Relaxed structures from a DFT study of interstitial C inside the layer in free-standing monolayer InSe

They can include metastable forms and reference structures, such as a clean host or a free molecule. Learned potentials proposed many of the starting structures, and made any amorphous part.

A slab (CIn72Se72), relaxed in r2SCAN+rVV10:
145
Lattice="24.0428 0 0 -12.0214 20.8217 0 0 0 21" pbc="T T F"
Se 10.006 19.117 7.223
Se 8.01 9.245 8.347
Se 12.025 9.245 8.347
Se 6.007 12.721 8.332
Se 10.018 12.708 8.309
Se 14.029 12.721 8.333
Se -8.01 16.193 8.335
Se 4.005 16.195 8.336
Se -10.083 19.675 8.345
Se 6.078 19.678 8.346
Se -0.034 2.255 8.431
Se 3.984 2.307 8.379
Se 8.006 2.313 8.355
Se 12.028 2.313 8.355
Se 16.05 2.308 8.38
Se 20.065 2.261 8.431
Se -2.004 5.757 8.401
Se 1.987 5.756 8.384
Se 6.001 5.774 8.358
Se 10.018 5.779 8.352
Se 14.034 5.774 8.359
Se 18.047 5.758 8.385
Se -4.004 9.239 8.369
Se -0.004 9.24 8.368
Se 3.999 9.241 8.356
Se 16.035 9.242 8.357
Se -6.008 12.719 8.352
Se -2.003 12.718 8.357
Se 2.002 12.719 8.352
Se -4.007 16.197 8.351
Se 0.001 16.197 8.351
Se 8.011 16.198 8.361
Se 12.026 16.198 8.361
Se -6.043 19.672 8.37
Se -2.003 19.668 8.356
Se 2.037 19.673 8.371
C 10.015 19.915 8.854
In 8.003 -0.002 9.626
In 12.034 -0.001 9.626
In 6 3.461 9.637
In 10.017 3.464 9.627
In 14.034 3.461 9.638
In 3.997 6.926 9.637
In 8.01 6.931 9.625
In 12.025 6.931 9.625
In 16.037 6.928 9.638
In -6.008 10.406 9.633
In -2.004 10.407 9.639
In 2.001 10.406 9.632
In 6.006 10.407 9.618
In 10.018 10.405 9.612
In 14.029 10.407 9.618
In -8.015 13.882 9.615
In -4.007 13.882 9.627
In 0 13.882 9.627
In 4.009 13.883 9.615
In 8.024 13.857 9.599
In 12.013 13.857 9.599
In -9.995 17.373 9.611
In -6.013 17.351 9.626
In -2.003 17.353 9.627
In 2.007 17.352 9.626
In 5.991 17.376 9.611
In 10.02 17.434 9.55
In -8.075 20.81 9.642
In 4.069 20.811 9.643
In 1.975 3.439 9.669
In 18.057 3.442 9.671
In 22.039 3.456 9.705
In -0.003 6.932 9.66
In 20.038 6.931 9.66
In 8.109 20.741 9.695
In 11.927 20.732 9.694
In 8.014 0.002 12.41
In 12.021 0.002 12.411
In 16.04 -0.002 12.432
In 6.009 3.47 12.421
In 10.017 3.47 12.412
In 14.026 3.47 12.423
In -4.007 6.946 12.445
In -0.001 6.947 12.445
In 4.008 6.946 12.422
In 8.013 6.94 12.41
In 12.022 6.94 12.41
In 16.026 6.947 12.423
In -6.012 10.416 12.417
In -2.004 10.415 12.424
In 2.004 10.416 12.417
In 6.012 10.421 12.404
In 10.018 10.415 12.399
In 14.023 10.421 12.404
In -8.018 13.89 12.4
In -4.008 13.886 12.412
In 0 13.886 12.412
In 4.011 13.891 12.4
In 8.028 13.866 12.375
In 12.008 13.866 12.375
In -9.984 17.396 12.393
In -6.009 17.352 12.411
In -2.004 17.354 12.412
In 2.002 17.353 12.412
In 5.977 17.397 12.393
In 10.017 17.5 12.398
In -8.027 20.819 12.431
In 0.044 0.041 12.468
In 19.989 0.045 12.47
In -2.004 3.472 12.491
In 1.996 3.477 12.454
In 18.038 3.478 12.456
Se 8.039 16.227 13.571
Se 11.996 16.228 13.57
Se 4.013 2.313 13.706
Se 8.016 2.313 13.691
Se 12.018 2.314 13.691
Se 16.021 2.314 13.707
Se -2.004 5.806 13.735
Se 2.012 5.8 13.715
Se 6.014 5.787 13.693
Se 10.017 5.786 13.685
Se 14.021 5.788 13.694
Se 18.022 5.802 13.716
Se -4.011 9.27 13.704
Se 0.004 9.27 13.704
Se 4.015 9.267 13.688
Se 8.016 9.261 13.676
Se 12.019 9.261 13.676
Se 16.02 9.268 13.689
Se -6.019 12.735 13.682
Se -2.004 12.733 13.69
Se 2.012 12.735 13.682
Se 6.023 12.743 13.672
Se 10.018 12.73 13.681
Se 14.012 12.743 13.673
Se -8.019 16.197 13.684
Se -4.007 16.197 13.688
Se 0 16.197 13.688
Se 4.012 16.197 13.683
Se -6.007 19.664 13.686
Se -2.004 19.667 13.686
Se 1.999 19.664 13.687
Se 10.016 19.724 13.741
Se 0.012 2.341 13.774
Se 20.022 2.344 13.777
Se -9.998 19.656 13.752
Se 5.99 19.656 13.753

A slab (CIn72Se72), relaxed in HSE06:
145
Lattice="24.2335 0 0 -12.1167 20.9868 0 0 0 21" pbc="T T F"
Se 10.095 19.22 7.255
Se 10.098 12.804 8.34
Se -0.026 2.302 8.436
Se 4.017 2.329 8.392
Se 8.071 2.332 8.373
Se 12.124 2.332 8.373
Se 16.178 2.329 8.393
Se 20.22 2.304 8.435
Se -2.019 5.82 8.409
Se 2.007 5.813 8.399
Se 6.05 5.821 8.379
Se 10.098 5.824 8.372
Se 14.145 5.821 8.379
Se 18.188 5.813 8.399
Se -4.036 9.321 8.386
Se -0.002 9.321 8.386
Se 4.033 9.318 8.377
Se 8.074 9.317 8.37
Se 12.121 9.317 8.37
Se 16.162 9.318 8.377
Se -6.057 12.824 8.372
Se -2.019 12.825 8.376
Se 2.019 12.824 8.372
Se 6.052 12.816 8.356
Se 14.143 12.816 8.356
Se -8.079 16.324 8.358
Se -4.04 16.327 8.37
Se 0.002 16.327 8.37
Se 4.041 16.324 8.358
Se 8.07 16.308 8.374
Se 12.125 16.308 8.374
Se -10.165 19.832 8.368
Se -6.091 19.829 8.385
Se -2.019 19.825 8.373
Se 2.053 19.829 8.385
Se 6.128 19.832 8.368
C 10.097 20.119 8.819
In 8.066 -0.002 9.622
In 12.13 -0.002 9.622
In 6.048 3.488 9.633
In 10.098 3.49 9.625
In 14.147 3.489 9.633
In 4.031 6.985 9.636
In 8.074 6.985 9.626
In 12.121 6.985 9.625
In 16.164 6.986 9.635
In -6.056 10.492 9.63
In -2.019 10.494 9.635
In 2.018 10.492 9.63
In 6.054 10.486 9.621
In 10.098 10.481 9.616
In 14.141 10.486 9.621
In -8.079 13.994 9.616
In -4.039 13.995 9.624
In 0.001 13.995 9.624
In 4.041 13.994 9.616
In 8.081 13.957 9.605
In 12.114 13.957 9.605
In -10.084 17.51 9.611
In -6.063 17.491 9.622
In -2.019 17.492 9.623
In 2.025 17.492 9.622
In 6.046 17.511 9.611
In 10.098 17.501 9.567
In -8.137 20.979 9.634
In 4.1 20.979 9.634
In -2.019 3.5 9.687
In 1.998 3.479 9.662
In 18.196 3.48 9.662
In -4.037 6.994 9.652
In -0.002 6.994 9.652
In 8.185 20.927 9.666
In 12.011 20.925 9.666
In 4.026 -0.001 12.437
In 8.077 0.001 12.421
In 12.118 0.002 12.421
In 16.17 -0.001 12.437
In 6.056 3.496 12.432
In 10.098 3.496 12.424
In 14.139 3.497 12.432
In 4.04 7 12.435
In 8.077 6.993 12.424
In 12.118 6.993 12.424
In 16.155 7.001 12.435
In -6.059 10.5 12.429
In -2.019 10.501 12.435
In 2.021 10.5 12.429
In 6.061 10.5 12.421
In 10.098 10.493 12.417
In 14.135 10.5 12.421
In -8.082 14 12.415
In -4.039 13.998 12.424
In 0.001 13.998 12.424
In 4.043 14 12.415
In 8.09 13.978 12.397
In 12.105 13.978 12.397
In -10.073 17.526 12.407
In -6.059 17.492 12.422
In -2.019 17.493 12.422
In 2.021 17.492 12.422
In 6.035 17.526 12.407
In 10.097 17.623 12.415
In 0.032 0.035 12.458
In 20.162 0.036 12.458
In -2.019 3.505 12.487
In 2.014 3.505 12.461
In 18.181 3.505 12.461
In -4.038 7.003 12.452
In 0 7.003 12.452
Se 8.103 16.352 13.579
Se 12.092 16.352 13.579
Se 4.043 2.331 13.693
Se 8.079 2.331 13.679
Se 12.115 2.331 13.68
Se 16.151 2.331 13.694
Se 0.009 2.354 13.745
Se 20.186 2.354 13.745
Se 2.026 5.845 13.702
Se 6.061 5.831 13.684
Se 10.098 5.829 13.677
Se 14.134 5.831 13.684
Se 18.169 5.845 13.702
Se -2.019 5.851 13.718
Se -4.041 9.344 13.692
Se 0.003 9.344 13.692
Se 4.045 9.338 13.681
Se 8.079 9.33 13.672
Se 12.116 9.33 13.672
Se 16.15 9.339 13.681
Se -6.065 12.836 13.674
Se -2.019 12.836 13.68
Se 2.027 12.836 13.674
Se 6.069 12.84 13.668
Se 10.098 12.828 13.675
Se 14.126 12.84 13.668
Se -8.084 16.327 13.673
Se -4.04 16.328 13.677
Se 0.001 16.328 13.677
Se 4.046 16.328 13.673
Se -10.086 19.816 13.725
Se -6.058 19.822 13.674
Se -2.019 19.824 13.674
Se 2.02 19.822 13.674
Se 6.048 19.816 13.725
Se 10.097 19.872 13.727

A slab (CIn72Se72, charge +2), relaxed in HSE06:
145
Lattice="24.2335 0 0 -12.1167 20.9868 0 0 0 21" pbc="T T F"
Se 0.06 2.708 7.526
Se -9.744 19.687 7.531
Se 8.124 2.338 7.836
Se 4.088 2.36 7.779
Se 6.087 5.867 7.836
Se 2.073 5.964 7.788
Se -5.916 19.8 7.789
Se 12.142 2.325 7.89
Se 16.167 2.299 7.944
Se -2.034 5.828 7.854
Se 10.115 5.84 7.869
Se 14.141 5.82 7.885
Se 18.176 5.8 7.886
Se -4.045 9.327 7.864
Se 12.11 9.337 7.886
Se 16.15 9.325 7.878
Se -0.001 9.358 7.851
Se 4.063 9.387 7.867
Se 8.085 9.354 7.891
Se -6.063 12.822 7.865
Se -2.014 12.829 7.875
Se 2.031 12.848 7.906
Se 14.11 12.843 7.888
Se 6.06 12.858 7.937
Se 10.074 12.853 7.947
Se -8.089 16.313 7.857
Se -4.015 16.307 7.852
Se 0.025 16.322 7.905
Se -1.956 19.812 7.867
Se 2.049 19.806 7.935
Se 20.194 2.192 7.972
Se 4.073 16.342 7.999
Se 8.077 16.371 8.047
Se 11.994 16.394 7.977
Se 6.099 19.796 8.045
In 0.716 0.417 8.311
Se 10.364 19.964 8.852
In 4.241 0.013 9.006
In 2.132 3.667 9.004
In 8.166 0.015 9.108
In 6.124 3.536 9.07
In 10.123 3.513 9.125
In 22.204 3.508 9.094
In 0.006 7.031 9.082
In 8.104 7.011 9.125
In 12.124 7 9.139
In 16.147 6.995 9.138
In 20.181 7.011 9.126
In 4.096 7.065 9.108
In -2.026 10.5 9.124
In 2.02 10.505 9.134
In 14.131 10.487 9.139
In 18.171 10.492 9.129
In -4.037 13.983 9.125
In 16.161 13.973 9.128
In -6.026 17.477 9.083
In -2.009 17.484 9.133
In 14.138 17.478 9.099
In 12.134 0.006 9.164
In 14.131 3.506 9.164
In 18.154 3.511 9.18
In 6.072 10.506 9.165
In 10.102 10.485 9.165
In -0.006 13.988 9.156
In 4.026 13.984 9.211
In 8.051 13.957 9.24
In 12.117 13.968 9.183
In 2.007 17.481 9.21
In 3.995 20.981 9.237
In 6.031 17.473 9.341
In 19.817 0.153 9.577
In 10.039 17.087 9.582
C 11.604 20.685 9.956
In 4.049 0.012 11.804
In 2.035 3.499 11.802
In 8.077 0.009 11.907
In 6.082 3.511 11.871
In 10.096 3.504 11.927
In 22.18 3.5 11.898
In -0.002 6.999 11.88
In 4.046 6.99 11.907
In 8.083 6.991 11.928
In 12.113 6.993 11.942
In 16.14 7 11.94
In 20.175 7.005 11.926
In -2.032 10.487 11.925
In 2.005 10.477 11.935
In 14.132 10.477 11.941
In 18.169 10.489 11.931
In -4.05 13.983 11.925
In 16.155 13.969 11.927
In -6.055 17.485 11.881
In -2.041 17.484 11.935
In 14.122 17.457 11.903
In 12.083 0.003 11.964
In 14.114 3.507 11.965
In 18.145 3.514 11.992
In 6.044 10.461 11.966
In 10.094 10.469 11.967
In -0.024 13.977 11.957
In 4.004 13.956 12.01
In 12.117 13.957 11.995
In 1.972 17.476 12.009
In 3.971 20.978 12.049
In 8.036 13.936 12.051
In 6.001 17.455 12.145
In 11.906 20.859 12.139
In 20.042 0.005 12.35
In 10.026 17.35 12.354
Se 0 2.296 13.05
Se 4.019 2.32 13.061
Se -2.013 5.813 13.135
Se 2.004 5.781 13.11
Se -8.087 16.335 13.137
Se -10.124 19.837 13.057
Se -6.107 19.831 13.111
Se 8.059 2.334 13.16
Se 12.096 2.336 13.21
Se 16.137 2.346 13.244
Se 6.05 5.812 13.16
Se 10.092 5.826 13.19
Se 14.131 5.837 13.207
Se 18.168 5.849 13.204
Se -4.046 9.32 13.186
Se -0.016 9.296 13.171
Se 4.013 9.293 13.195
Se 8.071 9.306 13.211
Se 12.121 9.319 13.208
Se 16.155 9.326 13.192
Se -6.067 12.822 13.187
Se -2.048 12.809 13.193
Se 1.976 12.787 13.225
Se 10.1 12.801 13.246
Se 14.15 12.809 13.206
Se -4.073 16.324 13.172
Se -0.054 16.304 13.225
Se -2.061 19.816 13.194
Se 20.202 2.432 13.309
Se 6.014 12.769 13.266
Se 3.958 16.276 13.299
Se 12.208 16.278 13.315
Se 1.951 19.811 13.265
Se 7.96 16.209 13.447
Se 5.903 19.776 13.442
Se 9.967 19.745 13.474

A slab (CIn72Se72, charge +2), relaxed in HSE06:
145
Lattice="24.2335 0 0 -12.1167 20.9868 0 0 0 21" pbc="T T F"
Se 0.001 2.916 7.55
Se -2.099 6.156 7.616
Se 2.102 6.155 7.618
Se 4.047 2.287 7.75
Se 8.07 2.317 7.842
Se 16.166 2.317 7.843
Se 20.189 2.287 7.75
Se 6.062 5.846 7.838
Se 18.175 5.846 7.84
Se -4.088 9.469 7.823
Se 0.002 9.505 7.792
Se 4.091 9.468 7.823
Se 12.118 2.327 7.851
Se 10.101 5.819 7.86
Se 14.136 5.819 7.86
Se 8.087 9.335 7.888
Se 12.118 9.314 7.91
Se 16.149 9.335 7.888
Se -6.091 12.884 7.915
Se -2.04 12.934 7.87
Se 2.043 12.934 7.869
Se 6.095 12.884 7.915
Se -4.098 16.385 7.93
Se 0.002 16.386 7.886
Se 4.101 16.385 7.931
Se -2.061 19.837 7.884
Se 2.065 19.837 7.884
Se 10.103 12.796 7.974
Se 14.134 12.796 7.974
Se 12.118 16.209 8.028
Se -8.138 16.331 7.983
Se 8.142 16.332 7.984
Se -6.231 19.83 7.957
Se 6.235 19.83 7.958
Se -10.537 19.764 8.475
Se 10.542 19.766 8.474
In -2.236 3.876 8.801
In 2.237 3.874 8.8
In 0.001 7.149 8.939
In 8.02 0.004 9.124
In 12.119 0.004 9.111
In 16.217 0.004 9.125
In 6.066 3.502 9.065
In 10.099 3.488 9.108
In 14.137 3.488 9.108
In 18.171 3.502 9.066
In 8.095 6.994 9.115
In 12.119 6.97 9.136
In 16.141 6.994 9.115
In -4.103 7.155 9.057
In 4.107 7.155 9.057
In -2.045 10.597 9.087
In 2.048 10.597 9.087
In 0.002 14.057 9.135
In 3.953 0.086 9.245
In 20.284 0.087 9.246
In 10.101 10.445 9.19
In 14.136 10.445 9.19
In 6.103 10.548 9.151
In 18.134 10.548 9.151
In -4.063 14.042 9.167
In 4.066 14.042 9.167
In 8.098 13.974 9.227
In 16.14 13.974 9.227
In -6.111 17.495 9.228
In -2.031 17.516 9.152
In 2.035 17.517 9.152
In 6.114 17.494 9.229
In 12.118 13.874 9.281
In 10.141 17.259 9.394
In 14.097 17.256 9.393
In 0.001 1.437 9.522
C 12.12 20.274 9.583
In 2.236 3.654 11.609
In 21.998 3.657 11.609
In 0.001 7.043 11.743
In 12.119 20.159 11.804
In 12.118 0.003 11.914
In 6.067 3.498 11.878
In 10.098 3.489 11.91
In 14.138 3.489 11.91
In 18.169 3.498 11.879
In -4.042 7.042 11.86
In 4.046 7.041 11.86
In 8.082 6.981 11.916
In 12.118 6.962 11.94
In 16.154 6.981 11.916
In -2.025 10.529 11.886
In 2.028 10.529 11.886
In 0.002 14.017 11.935
In -4.052 20.984 11.929
In 4.055 20.983 11.93
In 4.034 0.012 12.025
In 20.202 0.013 12.026
In 10.094 10.43 11.991
In 14.143 10.43 11.991
In 6.06 10.477 11.95
In 18.176 10.477 11.95
In 8.057 13.914 12.032
In 16.18 13.914 12.032
In -4.036 13.996 11.968
In 4.039 13.996 11.968
In -6.065 17.466 12.028
In -2.016 17.497 11.951
In 2.019 17.497 11.951
In 6.068 17.465 12.028
Se 0 2.068 12.059
In 12.118 13.88 12.087
In 10.058 17.24 12.185
In 14.179 17.24 12.185
Se -1.969 5.822 13.033
Se 1.972 5.821 13.031
Se 3.959 2.409 13.132
Se 20.277 2.409 13.134
Se 6.019 5.821 13.123
Se 18.217 5.822 13.123
Se 0.002 9.308 13.082
Se 8.05 2.338 13.16
Se 12.118 2.331 13.168
Se 16.186 2.338 13.16
Se 10.084 5.803 13.181
Se 14.153 5.803 13.181
Se -4.005 9.32 13.166
Se 4.009 9.32 13.166
Se 8.051 9.279 13.216
Se 12.118 9.268 13.235
Se 16.186 9.279 13.216
Se -6.013 12.779 13.248
Se -2.003 12.826 13.189
Se 2.007 12.826 13.19
Se 6.016 12.779 13.248
Se -4.019 16.328 13.235
Se 0.002 16.34 13.208
Se 4.022 16.328 13.236
Se -6.071 19.838 13.237
Se -2.027 19.843 13.181
Se 2.03 19.843 13.182
Se 6.075 19.838 13.238
Se 10.068 12.739 13.293
Se 14.169 12.739 13.293
Se -10.061 19.698 13.265
Se 10.064 19.699 13.264
Se -7.986 16.212 13.374
Se 7.99 16.212 13.374
Se 12.119 16.177 13.45

A slab (CIn72Se72, charge +1, net moment 1 μB), relaxed in HSE06:
145
Lattice="24.2335 0 0 -12.1167 20.9868 0 0 0 21" pbc="T T F"
Se -9.697 19.785 7.456
Se 0.037 2.677 7.697
Se 4.124 2.389 7.893
Se 2.061 5.962 7.906
Se 8.144 2.342 7.987
Se 12.157 2.327 8.042
Se 10.127 5.846 8.029
Se 14.151 5.828 8.045
Se 18.177 5.812 8.038
Se -2.043 5.87 7.964
Se 6.097 5.879 7.983
Se -4.074 9.371 8.035
Se -0.02 9.375 8.002
Se 4.047 9.376 8.014
Se -4.08 16.326 8.05
Se -5.904 19.803 7.966
Se -1.951 19.813 8.037
Se 20.199 2.23 8.056
Se 16.183 2.303 8.074
Se 12.123 9.348 8.063
Se 16.147 9.347 8.06
Se 8.091 9.359 8.05
Se 6.034 12.822 8.079
Se -6.118 12.9 8.081
Se -2.054 12.855 8.057
Se 2.003 12.85 8.057
Se 10.094 12.861 8.118
Se 14.121 12.857 8.078
Se -0.017 16.33 8.069
Se 4.026 16.335 8.121
Se 7.961 16.274 8.089
Se 11.986 16.37 8.14
Se 2.075 19.812 8.081
Se 6.167 19.799 8.179
In 0.632 0.346 8.423
Se -8.376 16.528 8.486
Se 10.337 19.741 8.796
In 4.183 0.014 9.079
In 2.135 3.647 9.11
In 6.134 3.541 9.209
In 22.177 3.543 9.204
In 0 7.031 9.21
In 4.079 7.047 9.243
In 8.169 0.025 9.273
In 12.162 0.003 9.312
In 10.139 3.513 9.278
In 14.158 3.5 9.308
In 18.191 3.49 9.307
In -4.053 7.03 9.266
In 8.109 7.016 9.279
In 12.136 7.006 9.301
In 16.161 7.003 9.297
In -6.085 10.545 9.31
In -2.04 10.516 9.286
In 2.01 10.506 9.28
In 6.058 10.488 9.316
In 10.106 10.501 9.328
In 14.134 10.513 9.326
In -4.068 14.013 9.331
In -0.024 13.998 9.317
In 4.015 13.984 9.344
In -6.082 17.514 9.307
In -2.049 17.49 9.307
In 1.988 17.489 9.349
In 8.031 13.944 9.371
In 12.135 14.006 9.366
In 16.1 14.055 9.364
In 6.016 17.464 9.432
In 13.482 18.175 9.37
In 4.075 20.974 9.355
In 9.917 17.191 9.522
In 20.144 0.063 9.568
C 11.966 19.984 9.922
In 2.02 3.457 11.895
In -8.069 20.981 11.896
In 6.086 3.505 12.007
In 22.182 3.467 11.999
In -0.002 6.976 12.008
In 4.028 6.963 12.042
In 11.948 20.659 11.992
In 8.095 0.021 12.068
In 12.111 0.001 12.111
In 10.11 3.504 12.079
In 14.14 3.498 12.108
In 18.178 3.493 12.114
In 8.082 6.987 12.079
In 12.122 6.99 12.101
In 16.157 6.994 12.096
In 20.196 6.984 12.067
In 6.034 10.448 12.114
In -6.057 10.489 12.113
In -2.029 10.483 12.085
In 2.002 10.469 12.08
In 10.089 10.468 12.128
In 14.131 10.478 12.129
In 16.154 13.91 12.145
In -4.052 13.991 12.133
In -0.023 13.978 12.117
In 4.006 13.957 12.144
In -5.995 17.511 12.089
In -2.036 17.485 12.112
In 1.984 17.479 12.146
In 8.027 13.939 12.179
In 12.118 13.933 12.161
In 6.02 17.447 12.237
In -10.09 17.476 12.182
In 4.018 20.971 12.159
In 20.118 -0.002 12.343
In 9.981 17.355 12.302
Se -0.006 2.133 12.986
Se 4.019 2.307 13.162
Se 1.992 5.736 13.23
Se -10.089 19.874 13.232
Se 8.069 2.349 13.314
Se -1.996 5.779 13.267
Se 6.044 5.806 13.299
Se 10.095 5.825 13.343
Se 18.186 5.831 13.34
Se -4.034 9.3 13.341
Se -0.012 9.276 13.31
Se 4.002 9.268 13.335
Se -8.058 16.32 13.297
Se -6.1 19.876 13.271
Se 12.115 2.337 13.354
Se 16.162 2.335 13.373
Se 20.221 2.397 13.417
Se 14.143 5.828 13.358
Se 8.063 9.299 13.365
Se 12.113 9.309 13.376
Se 16.161 9.315 13.364
Se -6.047 12.803 13.41
Se -2.034 12.8 13.366
Se 1.982 12.782 13.368
Se 6.007 12.76 13.402
Se 10.08 12.797 13.401
Se 14.129 12.79 13.43
Se -4.041 16.324 13.399
Se -0.036 16.307 13.381
Se 3.974 16.281 13.422
Se 12.139 16.285 13.407
Se -2.037 19.827 13.352
Se 1.99 19.815 13.395
Se 7.975 16.214 13.544
Se 10.02 19.716 13.497
Se 5.978 19.784 13.502

A slab (CIn72Se72, charge +1, net moment 1 μB), relaxed in HSE06:
145
Lattice="24.2335 0 0 -12.1167 20.9868 0 0 0 21" pbc="T T F"
Se -0.001 2.851 7.573
Se 2.085 6.087 7.647
Se -2.091 6.21 7.577
Se 20.16 2.348 7.681
Se 4.03 2.281 7.763
Se 8.058 2.31 7.846
Se 12.113 2.32 7.843
Se 16.158 2.315 7.823
Se 6.053 5.827 7.842
Se 18.176 5.864 7.823
Se 4.083 9.43 7.827
Se -4.086 9.481 7.815
Se 0.013 9.499 7.796
Se 10.096 5.806 7.858
Se 14.136 5.812 7.852
Se 8.085 9.314 7.886
Se 12.119 9.3 7.904
Se 16.153 9.331 7.874
Se -6.088 12.886 7.904
Se -2.03 12.932 7.862
Se 2.054 12.927 7.867
Se 6.091 12.85 7.91
Se -4.089 16.383 7.919
Se 0.013 16.382 7.879
Se 4.12 16.384 7.926
Se -2.06 19.834 7.881
Se 2.082 19.835 7.877
Se 10.108 12.776 7.974
Se 14.144 12.775 7.957
Se 12.135 16.166 8.012
Se -8.129 16.327 7.958
Se 8.137 16.283 7.964
Se -6.246 19.831 7.959
Se 6.291 19.85 7.96
Se 10.551 19.6 8.431
Se -10.557 19.816 8.432
In -2.219 3.909 8.745
In 2.131 3.768 8.846
In 0.008 7.131 8.941
In 18.174 3.507 9.034
In -4.086 7.157 9.042
In 6.032 3.481 9.07
In 10.09 3.472 9.103
In 14.139 3.475 9.095
In 8.081 6.971 9.113
In 12.117 6.955 9.128
In 16.147 6.99 9.102
In 4.073 7.104 9.06
In 6.09 10.515 9.146
In -2.034 10.591 9.08
In 2.056 10.585 9.086
In 18.136 10.55 9.138
In 0.012 14.052 9.127
In -2.024 17.512 9.143
In 2.052 17.514 9.14
In -4.111 20.98 9.118
In 0.013 20.983 9.1
In 4.147 20.984 9.099
In 3.904 0.088 9.244
In 20.439 0.152 9.192
In 10.099 10.427 9.183
In 14.141 10.433 9.179
In 8.091 13.946 9.221
In -4.057 14.041 9.153
In 4.078 14.04 9.158
In 16.137 13.981 9.207
In -6.112 17.497 9.21
In 6.147 17.514 9.205
In 12.137 13.852 9.272
In 14.096 17.318 9.33
In 10.142 17.165 9.4
In -0.669 1.357 9.546
C 12.089 20.233 9.535
In 2.165 3.581 11.631
In 22.039 3.645 11.577
In 0.001 7.02 11.748
In 12.143 20.203 11.745
In 18.185 3.488 11.843
In -4.022 7.028 11.844
In 6.044 3.477 11.879
In 10.095 3.473 11.904
In 14.147 3.476 11.896
In 12.12 6.948 11.929
In 4.023 7.004 11.861
In 8.072 6.96 11.912
In 16.163 6.971 11.9
In -2.017 10.521 11.877
In 2.033 10.516 11.883
In 6.054 10.456 11.945
In 18.181 10.473 11.936
In 0.01 14.012 11.926
In -2.009 17.491 11.94
In 2.032 17.493 11.938
In -4.053 20.973 11.922
In 0.013 20.98 11.902
In 4.078 20.975 11.903
In 4.033 0.007 12.019
In 20.229 0.005 11.963
In 10.093 10.417 11.982
In 14.148 10.421 11.978
In 8.059 13.908 12.026
In 16.18 13.918 12.01
In -4.03 13.993 11.953
In 4.048 13.99 11.958
In -6.063 17.463 12.008
In 6.089 17.464 12.006
Se -0.006 2.065 12.142
In 12.128 13.875 12.075
In 14.178 17.262 12.125
In 10.069 17.23 12.181
Se -1.974 5.824 13.039
Se 1.963 5.796 13.037
Se 16.196 2.331 13.135
Se 3.962 2.39 13.146
Se 20.28 2.402 13.083
Se 6.016 5.805 13.124
Se 18.224 5.814 13.097
Se -4.005 9.318 13.149
Se 0.005 9.305 13.075
Se 8.051 2.326 13.153
Se 12.124 2.321 13.156
Se 10.085 5.791 13.171
Se 14.159 5.793 13.165
Se 4.007 9.299 13.161
Se 8.052 9.264 13.208
Se 12.123 9.257 13.222
Se 16.191 9.271 13.202
Se -6.012 12.78 13.228
Se -1.998 12.825 13.177
Se 2.014 12.822 13.18
Se 6.018 12.763 13.238
Se -4.015 16.323 13.22
Se 0.012 16.336 13.196
Se 4.036 16.325 13.217
Se -10.064 19.694 13.246
Se 10.084 19.689 13.215
Se -6.064 19.823 13.23
Se -2.017 19.835 13.169
Se 2.046 19.839 13.163
Se 6.096 19.834 13.208
Se 10.075 12.728 13.279
Se 14.18 12.729 13.279
Se -7.996 16.216 13.339
Se 7.992 16.199 13.37
Se 12.145 16.169 13.427
